Relaxed point defects in CaLaMgTaO6 (P21)

Each is one defect in a periodic cell, named by the atoms that it adds and removes. Nearby atoms may have rearranged, and its site needn't be the most stable one. Unless it was free, the lattice is the bulk crystal's, which may come from another functional.

La in place of one O atom (Ca8La9Mg8O47Ta8, charge +5), loosely relaxed in r2SCAN+rVV10:
80
Lattice="-11.0563 0 0.0076 -5.5159 5.6171 -7.8671 -5.5159 -5.6171 -7.8671" pbc="T T T"
O -13.54 -1.203 -14.03
O -19.165 -1.176 -13.918
Ta -15.12 -0.092 -13.808
Ta -9.695 -0.004 -13.826
O -16.819 0.935 -13.486
O -11.219 1.163 -13.283
O -10.784 -1.557 -13.24
O -8.94 0.56 -11.961
La -17.848 -0.502 -11.756
O -14.814 0.047 -11.754
La -15.13 2.658 -11.758
O -12.848 -2.762 -11.735
La -12.39 -0.253 -11.735
La -10.091 2.643 -11.607
O -17.25 1.615 -10.848
O -10.831 -1.626 -10.268
O -16.356 -1.637 -10.078
O -11.33 1.29 -10.086
O -10.958 4.066 -10.014
Ta -12.351 -2.888 -9.776
Mg -15.071 -0.093 -9.758
Mg -9.693 0.004 -9.654
Ta -12.528 2.94 -9.68
O -13.944 -3.965 -9.579
Ta -6.868 -2.837 -9.646
O -8.036 4.337 -9.588
O -8.371 -4.08 -9.511
O -8.025 -1.248 -9.483
O -14.128 1.738 -9.524
Ta -6.901 2.816 -9.504
O -13.637 4.47 -9.452
O -13.356 -1.212 -9.283
O -8.47 1.663 -9.312
Ca -15.163 -2.556 -7.995
O -11.72 -3.194 -7.936
Ca -9.389 -2.784 -7.855
Ca -12.839 0.661 -7.911
Ca -12.393 -5.483 -7.781
Ca -7.003 -5.397 -7.787
O -6.457 -2.998 -7.809
O -10.427 -0.31 -7.759
O -15.654 -0.113 -7.841
O -6.237 2.497 -7.808
O -12.082 2.789 -7.825
Ca -9.737 2.998 -7.783
O -15.82 5.316 -7.758
O -10.025 5.425 -7.799
Ca -6.955 0.109 -7.727
Ca -15.076 3.087 -7.719
Mg -11.838 -1.487 -7.221
O -14.165 -4.1 -6.654
O -13.54 -1.126 -6.357
O -8.525 1.514 -6.252
O -8.18 -1.238 -6.219
O -14.102 1.596 -6.156
O -8.559 -4.049 -6.093
Ta -15.226 -0.038 -5.95
Mg -6.908 -2.837 -5.888
Ta -9.665 0.002 -5.947
Mg -12.432 2.775 -5.863
Mg -6.862 2.781 -5.886
O -5.293 -1.607 -5.571
O -10.947 -1.643 -5.454
O -5.684 1.128 -5.5
O -11.221 1.167 -5.548
O -10.756 3.925 -5.527
La -12.81 -3.159 -5.223
O -3.66 -0.092 -3.991
O -9.323 0.015 -3.975
La -6.929 -0.117 -3.9
La -4.143 2.546 -3.912
La -9.677 2.569 -3.882
O -7.228 -2.633 -3.838
La -12.353 0.038 -3.78
O -12.78 2.716 -3.82
O -11.006 -1.612 -2.366
O -5.652 1.226 -2.416
O -11.174 1.282 -2.214
Mg -4.127 -0.037 -1.905
Mg -9.719 -0.009 -1.815

La in place of one O atom (Ca8La9Mg8O47Ta8, charge -1), loosely relaxed in r2SCAN+rVV10:
80
Lattice="-11.0563 0 0.0076 -5.5159 5.6171 -7.8671 -5.5159 -5.6171 -7.8671" pbc="T T T"
O -15.76 0.016 -15.7
O -19.106 -1.135 -14.098
O -13.64 -1.028 -14.056
Ta -20.682 -0.042 -13.862
Ta -15.248 0.074 -13.819
O -10.826 -1.577 -13.416
O -16.371 -1.529 -13.428
O -11.211 1.091 -13.365
O -16.802 1.221 -13.337
O -9.232 -0.015 -11.861
O -18.376 -2.704 -11.755
O -12.896 -2.664 -11.772
La -12.455 -0.198 -11.79
O -14.81 0.099 -11.812
La -9.693 2.547 -11.786
La -15.249 2.691 -11.806
O -12.788 2.783 -11.713
La -17.91 -0.107 -11.648
O -10.883 -1.688 -10.23
O -11.262 1.192 -10.186
O -16.732 1.357 -10.154
O -16.424 -1.632 -10.082
Mg -9.777 -0.135 -9.92
Ta -7.044 2.922 -9.864
Ta -6.935 -2.886 -9.792
Ta -12.453 -2.819 -9.777
Mg -15.199 0.036 -9.777
Ta -12.416 2.79 -9.721
O -8.618 -3.796 -9.56
O -14.021 -3.95 -9.504
O -13.505 -1.18 -9.485
O -13.974 1.658 -9.47
O -7.948 -1.156 -9.384
La -7.776 1.108 -8.267
Ca -15.226 3.04 -8.005
Ca -12.563 -5.361 -7.856
O -6.402 -3.167 -7.878
O -11.97 -2.997 -7.915
Ca -15.028 -2.621 -7.898
O -10.107 -0.129 -7.92
O -11.909 2.655 -7.882
O -6.419 3.072 -7.906
Ca -9.74 3.4 -7.918
O -15.603 5.451 -7.864
Ca -9.689 -2.595 -7.807
O -15.568 -0.175 -7.845
Ca -12.41 0.262 -7.829
Ca -6.517 -1.027 -7.468
O -13.579 -1.091 -6.255
O -14.126 1.69 -6.266
O -14.118 -3.992 -6.245
O -8.642 -3.961 -6.194
O -8.776 1.908 -6.216
Mg -12.439 -2.781 -5.955
Ta -9.562 0.035 -6.023
Ta -15.13 0.058 -5.99
O -8.139 -1.365 -5.936
Mg -12.426 2.833 -5.945
Mg -6.931 2.881 -5.94
Mg -6.941 -3.054 -5.81
O -10.803 -1.566 -5.633
O -5.292 -1.599 -5.609
O -11.252 1.149 -5.594
O -5.767 1.141 -5.628
O -12.936 -2.6 -4
La -12.354 -0.21 -3.985
O -9.149 0.217 -4.016
O -3.752 0.157 -4.022
La -9.758 2.643 -3.993
La -4.191 2.627 -3.988
La -6.824 -0.267 -3.945
O -10.826 -1.517 -2.448
O -5.797 1.236 -2.407
O -11.269 1.257 -2.388
O -5.333 -1.625 -2.298
Mg -9.652 0.026 -1.981
Mg -4.161 0.095 -1.961
O -7.992 -1.192 -1.672
O -2.486 -0.927 -1.743
Ca -1.333 -0.003 -0.02

La in place of one O atom (Ca8La9Mg8O47Ta8, charge -3), loosely relaxed in r2SCAN+rVV10:
80
Lattice="-11.0563 0 0.0076 -5.5159 5.6171 -7.8671 -5.5159 -5.6171 -7.8671" pbc="T T T"
O -13.609 -1.077 -14.174
O -19.124 -1.112 -14.135
Ta -20.704 -0.016 -13.867
Ta -15.221 0.038 -13.829
O -10.835 -1.557 -13.418
O -16.795 1.146 -13.378
O -11.208 1.171 -13.395
La -12.416 -0.203 -11.862
O -14.751 0.045 -11.854
O -9.28 0.016 -11.876
O -18.334 -2.618 -11.78
O -12.909 -2.604 -11.752
La -9.666 2.606 -11.802
La -15.279 2.679 -11.749
La -17.948 -0.09 -11.591
O -10.878 -1.715 -10.326
O -11.285 1.248 -10.284
O -16.618 1.294 -10.283
O -16.388 -1.592 -10.008
Mg -9.862 -0.151 -9.95
Ta -12.427 -2.817 -9.797
Ta -6.962 -2.828 -9.775
Mg -15.111 0.026 -9.826
Ta -12.405 2.87 -9.781
Ta -7.03 2.714 -9.707
O -14.038 -3.936 -9.56
O -8.62 -3.798 -9.501
O -13.447 -1.157 -9.516
O -13.951 1.701 -9.542
O -8.019 -1.086 -9.408
La -8.333 1.074 -8.083
Ca -9.684 3.508 -8.078
O -10.406 -0.38 -7.958
Ca -15.215 3.04 -8.003
O -10.224 -5.542 -7.852
Ca -12.526 -5.358 -7.854
Ca -6.92 -5.394 -7.917
O -6.339 -3.075 -7.855
O -12.002 -3.038 -7.925
Ca -15.022 -2.627 -7.896
O -15.303 -0.123 -7.85
O -11.901 2.699 -7.938
Ca -6.325 -0.815 -7.8
Ca -12.58 0.32 -7.848
O -6.352 2.65 -7.831
O -15.688 5.463 -7.848
Ca -9.692 -2.587 -7.735
O -14.109 -3.989 -6.261
O -14.104 1.732 -6.261
O -8.57 -3.983 -6.179
O -8.072 -1.145 -6.246
O -13.535 -1.122 -6.127
Ta -9.775 0.038 -6.024
Mg -12.413 2.862 -5.965
Mg -6.919 -2.877 -5.893
Mg -12.429 -2.827 -5.933
Ta -15.087 0.052 -5.933
Mg -6.884 2.824 -5.918
O -5.295 -1.507 -5.675
O -8.509 1.638 -5.75
O -10.798 -1.707 -5.598
O -11.355 1.16 -5.56
O -10.766 4.02 -5.626
O -5.613 1.214 -5.47
La -7.011 -0.134 -4.085
O -3.602 0.167 -3.963
La -4.13 2.629 -4.005
O -12.879 -2.726 -3.914
O -7.319 -2.638 -3.912
La -12.295 -0.33 -3.859
O -9.363 0.012 -3.933
La -9.777 2.583 -3.936
O -5.814 1.225 -2.452
O -10.858 -1.623 -2.271
O -5.317 -1.581 -2.329
O -11.296 1.246 -2.316
Mg -4.16 0.114 -1.989
Mg -9.694 -0.007 -1.927
O -7.997 -1.15 -1.626
O -2.5 -1.058 -1.625

La in place of one O atom (Ca8La9Mg8O47Ta8, charge +2, atomic moments summing to 0.8 μB), loosely relaxed in r2SCAN+rVV10:
80
Lattice="-11.0563 0 0.0076 -5.5159 5.6171 -7.8671 -5.5159 -5.6171 -7.8671" pbc="T T T"
O -19.137 -1.121 -14.027
O -13.654 -1.009 -14.004
Ta -20.699 0.019 -13.832
Ta -15.285 0.051 -13.844
O -16.36 -1.577 -13.408
O -10.855 -1.488 -13.362
O -16.855 1.17 -13.331
O -11.229 1.153 -13.334
O -18.361 -2.718 -11.765
O -12.884 -2.621 -11.759
O -14.896 0.051 -11.78
O -9.194 0.105 -11.819
La -15.278 2.583 -11.751
La -9.737 2.62 -11.841
La -17.925 -0.179 -11.701
La -12.468 -0.148 -11.738
O -10.841 -1.631 -10.179
O -11.274 1.253 -10.185
O -16.91 1.317 -10.102
Ta -6.99 -3.031 -9.855
O -16.394 -1.77 -9.898
Mg -9.695 -0.011 -9.854
Ta -6.999 3.056 -9.885
Ta -12.383 -2.814 -9.795
Mg -15.198 0.014 -9.777
Ta -12.446 2.852 -9.758
O -8.69 -3.867 -9.699
O -13.994 -3.933 -9.563
O -14.018 1.685 -9.574
O -13.506 -1.175 -9.468
O -7.887 -1.209 -9.377
La -7.22 0.928 -7.96
Ca -15.147 3.09 -7.966
O -6.69 -3.431 -7.907
O -11.978 -2.989 -7.913
Ca -14.718 -2.58 -7.897
Ca -9.61 -2.543 -7.893
O -10.042 -0.063 -7.885
O -15.683 0.056 -7.866
Ca -12.406 0.29 -7.927
O -11.983 2.68 -7.906
O -6.429 3.1 -7.872
Ca -9.755 3.218 -7.879
Ca -12.581 -5.38 -7.839
O -15.579 5.478 -7.835
O -10.267 5.537 -7.828
Ca -6.826 5.517 -7.803
Ca -6.21 -1.421 -7.686
O -13.589 -1.059 -6.326
O -8.019 -1.06 -6.283
O -8.63 1.78 -6.262
O -14.104 -3.961 -6.218
O -14.096 1.699 -6.225
O -8.782 -3.884 -6.098
Ta -9.685 0.036 -5.986
Ta -15.143 0.101 -6.005
Mg -12.437 2.858 -5.957
Mg -12.41 -2.806 -5.949
Mg -6.94 2.98 -5.865
Mg -7.037 -3.058 -5.822
O -5.275 -1.589 -5.698
O -10.792 -1.538 -5.6
O -11.245 1.186 -5.605
O -5.739 1.241 -5.624
La -12.411 -0.199 -4.064
O -12.909 -2.585 -3.989
La -6.86 -0.218 -4.013
O -3.769 0.087 -4.049
O -9.193 0.183 -4.039
La -4.215 2.66 -4.005
O -7.36 -2.705 -3.905
La -9.722 2.686 -3.91
O -5.793 1.25 -2.455
O -10.816 -1.574 -2.378
O -5.38 -1.608 -2.357
O -11.312 1.159 -2.427
Mg -9.648 0.029 -1.964
Mg -4.248 0.047 -1.955
O -8.018 -1.163 -1.648
O -2.652 -1.113 -1.619

La in place of one O atom (Ca8La9Mg8O47Ta8, charge +4, atomic moments summing to 0.5 μB), relaxed in r2SCAN+rVV10:
80
Lattice="-11.0563 0 0.0076 -5.5159 5.6171 -7.8671 -5.5159 -5.6171 -7.8671" pbc="T T T"
O -13.549 -1.211 -14.026
O -19.144 -1.133 -13.953
Ta -20.767 -0.019 -13.85
Ta -15.103 -0.098 -13.777
O -16.298 -1.646 -13.356
O -10.784 -1.58 -13.265
O -16.685 1.028 -13.254
O -11.203 1.155 -13.29
O -8.989 0.46 -11.951
La -15.159 2.597 -11.768
O -18.299 -2.85 -11.685
O -12.869 -2.742 -11.724
La -17.866 -0.436 -11.676
La -12.358 -0.239 -11.714
O -14.708 -0.005 -11.731
La -9.95 2.638 -11.564
O -10.828 -1.658 -10.256
O -16.884 1.288 -10.325
O -16.334 -1.679 -10.063
O -11.312 1.304 -10.085
Ta -12.372 -2.923 -9.788
Mg -15.234 0.048 -9.766
Mg -9.692 -0.018 -9.683
Ta -12.51 2.933 -9.711
O -13.994 -3.951 -9.608
Ta -6.877 -2.858 -9.649
Ta -6.927 2.8 -9.59
O -8.416 -4.041 -9.488
O -8.009 -1.241 -9.48
O -14.083 1.739 -9.49
O -8.504 1.654 -9.395
O -8.04 4.372 -9.424
O -13.251 -1.233 -9.134
Ca -15.175 -2.506 -8.039
O -11.742 -3.256 -7.918
Ca -12.425 -5.558 -7.83
Ca -7.006 -5.426 -7.792
O -6.44 -3.006 -7.814
Ca -9.398 -2.778 -7.801
O -10.406 -0.29 -7.802
O -15.662 -0.108 -7.816
Ca -6.957 0.175 -7.802
Ca -12.818 0.738 -7.841
O -6.342 2.563 -7.827
O -12.054 2.866 -7.838
Ca -9.681 3.033 -7.812
O -15.835 5.256 -7.794
O -10.084 5.452 -7.754
Ca -15.152 3.04 -7.742
Mg -11.884 -1.463 -7.404
O -14.228 -4.113 -6.722
O -13.512 -1.061 -6.331
O -8.557 1.538 -6.263
O -8.144 -1.197 -6.238
O -14.126 1.64 -6.152
O -8.527 -4.059 -6.096
Ta -9.681 -0.006 -5.981
Mg -6.871 -2.842 -5.882
Ta -4.181 -0.024 -5.941
Mg -12.437 2.832 -5.856
Mg -6.881 2.783 -5.889
O -10.912 -1.662 -5.577
O -11.254 1.165 -5.592
O -5.255 -1.61 -5.528
O -5.705 1.134 -5.51
La -12.802 -3.138 -5.385
O -9.353 0.017 -4.004
O -3.67 -0.017 -3.972
O -7.273 -2.648 -3.852
La -6.946 -0.157 -3.93
La -4.135 2.549 -3.903
La -9.709 2.564 -3.896
La -12.373 -0.033 -3.832
O -11.041 -1.656 -2.476
O -5.685 1.199 -2.415
O -5.431 -1.538 -2.185
O -11.23 1.23 -2.231
Mg -4.128 -0.022 -1.876
Mg -9.742 -0.027 -1.849
O -8.119 -1.139 -1.645

La in place of one O atom (Ca8La9Mg8O47Ta8, charge -2, atomic moments summing to 0.7 μB), loosely relaxed in r2SCAN+rVV10:
80
Lattice="-11.0563 0 0.0076 -5.5159 5.6171 -7.8671 -5.5159 -5.6171 -7.8671" pbc="T T T"
O -13.618 -1.08 -14.174
O -19.131 -1.12 -14.133
Ta -20.706 -0.016 -13.875
Ta -15.221 0.042 -13.829
O -16.288 -1.591 -13.492
O -10.838 -1.555 -13.419
O -16.793 1.149 -13.374
O -11.212 1.171 -13.404
La -12.417 -0.196 -11.861
O -14.754 0.043 -11.852
O -9.275 0.019 -11.879
O -18.333 -2.618 -11.769
O -12.905 -2.605 -11.754
La -9.676 2.6 -11.812
La -15.27 2.666 -11.736
La -17.945 -0.079 -11.607
O -10.877 -1.714 -10.312
O -11.283 1.245 -10.286
O -16.623 1.289 -10.269
O -16.382 3.987 -10.138
O -16.392 -1.593 -10.007
Mg -9.86 -0.149 -9.956
Ta -12.428 -2.819 -9.796
Ta -6.953 -2.831 -9.785
Mg -15.113 0.023 -9.821
Ta -12.402 2.865 -9.776
Ta -7.028 2.715 -9.703
O -14.035 -3.945 -9.568
O -8.6 -3.805 -9.512
O -13.461 -1.169 -9.504
O -13.946 1.694 -9.536
O -8.01 -1.087 -9.409
La -8.346 1.107 -8.089
Ca -9.682 3.532 -8.093
Ca -15.222 3.032 -7.999
O -10.219 -5.533 -7.854
Ca -12.525 -5.364 -7.85
Ca -6.928 -5.401 -7.907
O -12.001 -3.039 -7.926
O -6.355 -3.041 -7.862
Ca -15.016 -2.627 -7.906
O -10.392 -0.341 -7.941
Ca -12.574 0.312 -7.855
O -11.873 2.688 -7.939
O -15.695 5.463 -7.851
Ca -6.346 -0.788 -7.779
O -15.33 -0.115 -7.84
O -6.369 2.649 -7.827
Ca -9.697 -2.596 -7.749
O -14.11 -3.991 -6.265
O -14.09 1.719 -6.264
O -8.571 -3.981 -6.179
O -8.076 -1.139 -6.237
O -13.528 -1.12 -6.13
Ta -9.775 0.009 -5.994
Mg -12.406 2.86 -5.971
Mg -6.925 -2.879 -5.888
Mg -12.428 -2.833 -5.934
Ta -15.073 0.052 -5.928
Mg -6.891 2.827 -5.913
O -8.539 1.652 -5.765
O -5.298 -1.495 -5.676
O -10.789 -1.717 -5.596
O -11.331 1.153 -5.575
O -5.613 1.205 -5.483
La -6.996 -0.141 -4.063
O -3.599 0.164 -3.974
La -4.14 2.639 -4.011
O -12.881 -2.73 -3.913
O -7.314 -2.642 -3.907
La -12.294 -0.342 -3.854
O -9.358 -0.01 -3.932
La -9.767 2.6 -3.939
O -5.802 1.232 -2.46
O -5.317 -1.578 -2.332
O -11.302 1.248 -2.319
Mg -4.157 0.119 -1.997
Mg -9.692 -0.014 -1.925
O -7.998 -1.161 -1.62
O -2.502 -1.06 -1.636

La in place of one Mg atom (Ca8La9Mg7O48Ta8, charge +1), loosely relaxed in r2SCAN+rVV10:
80
Lattice="-11.0563 0 0.0076 -5.5159 5.6171 -7.8671 -5.5159 -5.6171 -7.8671" pbc="T T T"
Ta -20.679 0.014 -13.878
Ta -15.185 -0.004 -13.842
O -16.332 -1.589 -13.475
O -16.728 1.189 -13.46
O -10.809 -1.563 -13.406
O -11.19 1.167 -13.397
La -12.438 -0.258 -11.907
O -9.078 0.141 -11.919
La -9.685 2.674 -11.853
La -17.805 -0.233 -11.81
O -14.825 0.053 -11.836
O -18.362 -2.673 -11.736
La -15.204 2.587 -11.736
O -10.955 -1.697 -10.422
O -11.377 1.303 -10.441
O -16.269 -1.72 -10.17
O -16.826 1.243 -10.164
Ta -12.459 -2.836 -9.77
Mg -15.18 -0.017 -9.794
Ta -6.847 -2.823 -9.717
Ta -12.421 2.856 -9.745
Ta -6.858 2.879 -9.726
La -9.649 0.008 -9.588
O -14.026 -3.961 -9.546
O -8.545 -3.775 -9.508
O -13.487 -1.182 -9.514
O -14.009 1.699 -9.499
O -8.588 2.015 -9.496
O -7.627 -1.037 -9.45
O -13.508 4.45 -9.435
O -11.965 -3.017 -7.924
O -6.361 -3.034 -7.876
Ca -15.12 -2.582 -7.923
O -11.841 2.534 -7.931
O -6.372 2.646 -7.886
Ca -15.123 3.086 -7.876
Ca -12.486 -5.354 -7.833
Ca -6.906 -5.38 -7.794
O -15.588 -0.189 -7.835
Ca -12.719 0.277 -7.816
Ca -9.604 3.211 -7.835
O -15.691 5.451 -7.847
O -10.133 5.577 -7.845
Ca -9.699 -2.827 -7.655
Ca -6.782 0.262 -7.697
O -10.579 -0.503 -7.61
O -8.614 1.52 -6.425
O -14.089 -3.985 -6.309
O -8.15 -1.186 -6.325
O -13.605 4.455 -6.274
O -13.614 -1.159 -6.159
O -14.096 1.618 -6.244
O -8.103 4.443 -6.241
O -8.483 -4.06 -6.148
Ta -15.183 -0.02 -5.961
Mg -12.415 2.791 -5.962
Mg -6.925 2.78 -5.962
Mg -12.435 -2.807 -5.923
Mg -6.898 -2.8 -5.929
Ta -9.705 -0.06 -5.944
O -5.331 -1.548 -5.551
O -5.718 1.148 -5.597
O -11.226 1.17 -5.482
O -10.83 -1.638 -5.346
O -9.229 0.08 -3.985
O -3.718 0.099 -3.974
La -4.15 2.58 -4.006
O -12.867 -2.718 -3.857
O -7.378 -2.576 -3.888
La -12.387 -0.224 -3.909
La -6.863 -0.168 -3.907
La -9.742 2.58 -3.947
O -7.413 2.806 -3.948
O -5.748 1.235 -2.361
O -10.821 -1.631 -2.294
O -5.321 -1.611 -2.295
O -11.283 1.221 -2.332
Mg -9.665 0.001 -1.917
Mg -4.112 0.054 -1.929
O -2.358 -1.029 -1.625

La in place of one Ta atom (Ca8La9Mg8O48Ta7, charge -2), loosely relaxed in r2SCAN+rVV10:
80
Lattice="-11.0563 0 0.0076 -5.5159 5.6171 -7.8671 -5.5159 -5.6171 -7.8671" pbc="T T T"
Ta -20.736 -0.002 -13.882
Ta -15.159 -0.04 -13.897
O -16.733 1.136 -13.472
O -11.246 1.161 -13.463
O -16.33 -1.61 -13.435
O -10.811 -1.565 -13.314
O -14.669 -0.024 -11.917
O -9.251 0.11 -11.874
La -12.35 -0.235 -11.828
La -17.918 -0.147 -11.813
La -15.29 2.545 -11.815
O -18.384 -2.655 -11.748
O -12.878 -2.707 -11.744
La -9.649 2.581 -11.734
O -16.656 1.087 -10.433
O -16.343 -1.66 -10.177
O -10.855 -1.659 -10.19
O -11.418 1.145 -10.181
O -10.88 3.947 -10.157
Mg -15.171 -0.023 -9.792
Mg -9.701 0.003 -9.775
Ta -12.424 -2.811 -9.735
Ta -6.908 -2.744 -9.746
Ta -12.463 2.78 -9.748
O -14.007 -3.939 -9.472
O -8.57 -3.748 -9.513
O -13.512 -1.197 -9.456
O -7.924 -1.058 -9.495
O -14.051 1.669 -9.481
O -8.877 1.755 -9.542
La -6.876 2.831 -9.516
O -13.489 4.454 -9.463
O -11.899 -2.988 -7.9
O -6.408 -2.893 -7.886
Ca -15.138 -2.546 -7.897
Ca -12.503 0.244 -7.853
O -11.993 2.604 -7.877
Ca -9.735 3.044 -7.882
O -10.228 5.428 -7.854
Ca -12.496 -5.36 -7.831
Ca -6.98 -5.238 -7.842
Ca -9.627 -2.526 -7.82
O -15.683 -0.239 -7.806
O -10.216 -0.203 -7.827
Ca -14.994 3.05 -7.812
O -15.775 5.374 -7.848
Ca -6.893 0.162 -7.733
O -5.997 2.309 -7.574
O -14.106 -4.04 -6.357
O -8.558 -4.021 -6.3
O -13.605 -1.133 -6.272
O -8.564 1.622 -6.336
O -8.061 4.445 -6.34
O -13.633 4.467 -6.251
O -8.092 -1.145 -6.196
O -14.103 1.61 -6.198
Mg -12.446 -2.809 -5.972
Ta -15.184 -0.026 -5.952
Ta -9.672 0.03 -5.99
Mg -6.904 -2.805 -5.918
Mg -12.441 2.798 -5.911
Mg -6.862 2.759 -5.912
O -10.789 -1.586 -5.564
O -5.297 -1.59 -5.503
O -11.233 1.175 -5.53
O -5.684 1.097 -5.357
O -12.947 -2.726 -4.056
O -3.683 0.075 -3.962
O -9.176 0.233 -4.014
O -7.364 -2.736 -3.881
La -12.374 -0.295 -3.866
La -6.866 -0.245 -3.891
La -9.727 2.63 -3.925
La -4.177 2.574 -3.921
O -10.683 -1.524 -2.569
O -5.773 1.224 -2.335
O -11.294 1.294 -2.314
Mg -9.66 0.017 -1.927
Mg -4.154 0.048 -1.913
O -2.433 -0.787 -1.627

La in place of one Ta atom (Ca8La9Mg8O48Ta7, charge -1, atomic moments summing to 0.9 μB), loosely relaxed in r2SCAN+rVV10:
80
Lattice="-11.0563 0 0.0076 -5.5159 5.6171 -7.8671 -5.5159 -5.6171 -7.8671" pbc="T T T"
O -19.157 -1.147 -14.118
Ta -20.747 0.002 -13.869
Ta -15.164 -0.031 -13.904
O -16.323 -1.612 -13.45
O -16.734 1.137 -13.459
O -11.247 1.173 -13.46
O -10.836 -1.566 -13.328
O -14.694 -0.023 -11.918
O -9.256 0.102 -11.87
O -18.386 -2.662 -11.754
La -17.918 -0.155 -11.799
La -12.366 -0.224 -11.823
La -15.293 2.552 -11.798
O -12.891 -2.709 -11.744
La -9.649 2.579 -11.74
O -16.694 1.102 -10.36
O -10.856 -1.654 -10.193
O -16.361 -1.647 -10.184
O -11.397 1.161 -10.197
O -10.871 3.956 -10.18
Ta -6.913 -2.75 -9.763
Mg -15.168 -0.025 -9.795
Mg -9.7 0.009 -9.775
Ta -12.447 2.79 -9.783
Ta -12.421 -2.809 -9.729
O -14.005 -3.941 -9.465
O -8.555 -3.78 -9.507
O -13.507 -1.19 -9.47
O -7.957 -1.084 -9.502
O -14.046 1.678 -9.519
O -8.845 1.766 -9.537
O -13.485 4.459 -9.462
La -6.875 2.838 -9.426
O -11.903 -2.987 -7.891
O -6.418 -2.86 -7.89
Ca -15.141 -2.576 -7.895
Ca -12.502 0.244 -7.865
O -12.03 2.612 -7.893
Ca -9.78 3.028 -7.855
Ca -14.886 3.099 -7.853
O -10.226 5.431 -7.864
Ca -12.493 -5.355 -7.825
Ca -6.989 -5.208 -7.847
Ca -9.624 -2.529 -7.831
O -15.645 -0.265 -7.817
O -10.222 -0.199 -7.826
Ca -6.874 0.009 -7.758
O -15.785 5.368 -7.84
O -5.924 2.181 -7.509
O -8.553 1.615 -6.355
O -8.062 4.442 -6.383
O -14.105 -4.032 -6.319
O -8.554 -4.026 -6.305
O -8.106 -1.152 -6.197
O -13.584 -1.145 -6.233
O -14.099 1.613 -6.225
Ta -15.146 -0.035 -5.97
Ta -9.68 0.03 -5.989
Mg -12.43 -2.816 -5.945
Mg -6.912 -2.801 -5.912
Mg -12.44 2.8 -5.912
Mg -6.924 2.787 -5.875
O -10.798 -1.577 -5.536
O -5.306 -1.562 -5.508
O -5.701 1.149 -5.48
O -11.23 1.186 -5.533
O -12.904 -2.731 -3.971
O -3.714 0.114 -3.984
O -9.181 0.229 -4.007
O -7.371 -2.712 -3.891
La -12.361 -0.284 -3.862
La -6.873 -0.231 -3.909
La -9.738 2.632 -3.916
La -4.169 2.608 -3.929
O -10.695 -1.544 -2.505
O -5.77 1.232 -2.362
O -11.295 1.288 -2.298
Mg -9.657 0.02 -1.923
Mg -4.162 0.047 -1.926
O -2.429 -0.822 -1.67

Mg in place of one O atom (Ca8La8Mg9O47Ta8, charge +2), loosely relaxed in r2SCAN+rVV10:
80
Lattice="-11.0563 0 0.0076 -5.5159 5.6171 -7.8671 -5.5159 -5.6171 -7.8671" pbc="T T T"
O -13.469 -1.086 -14.201
Ta -20.738 -0.019 -13.904
Ta -15.171 -0.001 -13.858
O -11.246 1.169 -13.474
O -16.297 -1.578 -13.416
O -16.735 1.147 -13.421
La -17.933 -0.197 -11.868
O -9.287 0.022 -11.93
O -14.697 0.092 -11.878
La -9.755 2.582 -11.862
O -18.384 -2.647 -11.78
La -12.361 -0.22 -11.801
La -15.152 2.622 -11.827
O -12.926 -2.716 -11.68
O -11.219 1.224 -10.255
O -10.876 -1.658 -10.189
O -16.387 -1.578 -10.236
O -16.79 1.204 -10.207
O -10.793 3.95 -10.154
Ta -17.95 2.717 -9.872
Ta -6.895 -2.684 -9.796
Mg -15.158 -0.004 -9.796
Mg -9.676 -0.003 -9.798
Ta -12.439 -2.832 -9.691
Ta -12.354 2.777 -9.74
O -13.927 1.607 -9.557
O -8.486 -3.863 -9.517
O -8.002 -1.104 -9.549
O -8.467 1.677 -9.508
O -13.519 4.372 -9.459
O -14.004 -4.002 -9.437
O -13.541 -1.228 -9.422
O -7.794 4.429 -9.258
Ca -12.437 -5.396 -7.875
Ca -7.195 -4.885 -7.879
O -11.895 -3.005 -7.869
O -6.419 -2.761 -7.916
Ca -15.122 -2.524 -7.889
Ca -9.64 -2.512 -7.897
O -11.92 2.594 -7.886
Ca -14.847 2.933 -7.911
Ca -9.576 3.043 -7.889
O -10.178 -0.165 -7.83
O -15.682 -0.131 -7.819
Ca -12.489 0.195 -7.823
Ca -6.932 0.178 -7.844
O -15.968 5.308 -7.847
O -10.111 5.452 -7.844
Mg -6.364 4.01 -7.509
O -14.122 -4.062 -6.324
O -8.593 -3.938 -6.268
O -13.654 4.451 -6.321
O -13.636 -1.183 -6.233
O -8.088 -1.106 -6.188
O -14.063 1.588 -6.206
O -8.621 1.645 -6.209
Mg -12.429 -2.817 -5.958
Ta -15.178 -0.017 -5.967
Ta -9.685 -0.007 -5.979
Mg -6.901 -2.738 -5.927
Mg -12.403 2.788 -5.937
Mg -6.997 2.58 -5.655
O -5.378 3.951 -5.626
O -10.833 -1.58 -5.512
O -5.288 -1.576 -5.515
O -5.709 1.12 -5.473
O -11.247 1.16 -5.498
O -12.933 -2.716 -3.933
O -7.277 -2.705 -3.888
La -12.366 -0.201 -3.904
La -6.882 -0.235 -3.863
O -9.252 0.084 -3.946
O -3.659 0.08 -3.942
La -9.758 2.559 -3.888
La -4.184 2.586 -3.921
O -10.871 -1.691 -2.393
O -5.752 1.216 -2.331
O -11.307 1.293 -2.296
Mg -9.717 -0.037 -1.887
Mg -4.109 -0.005 -1.92
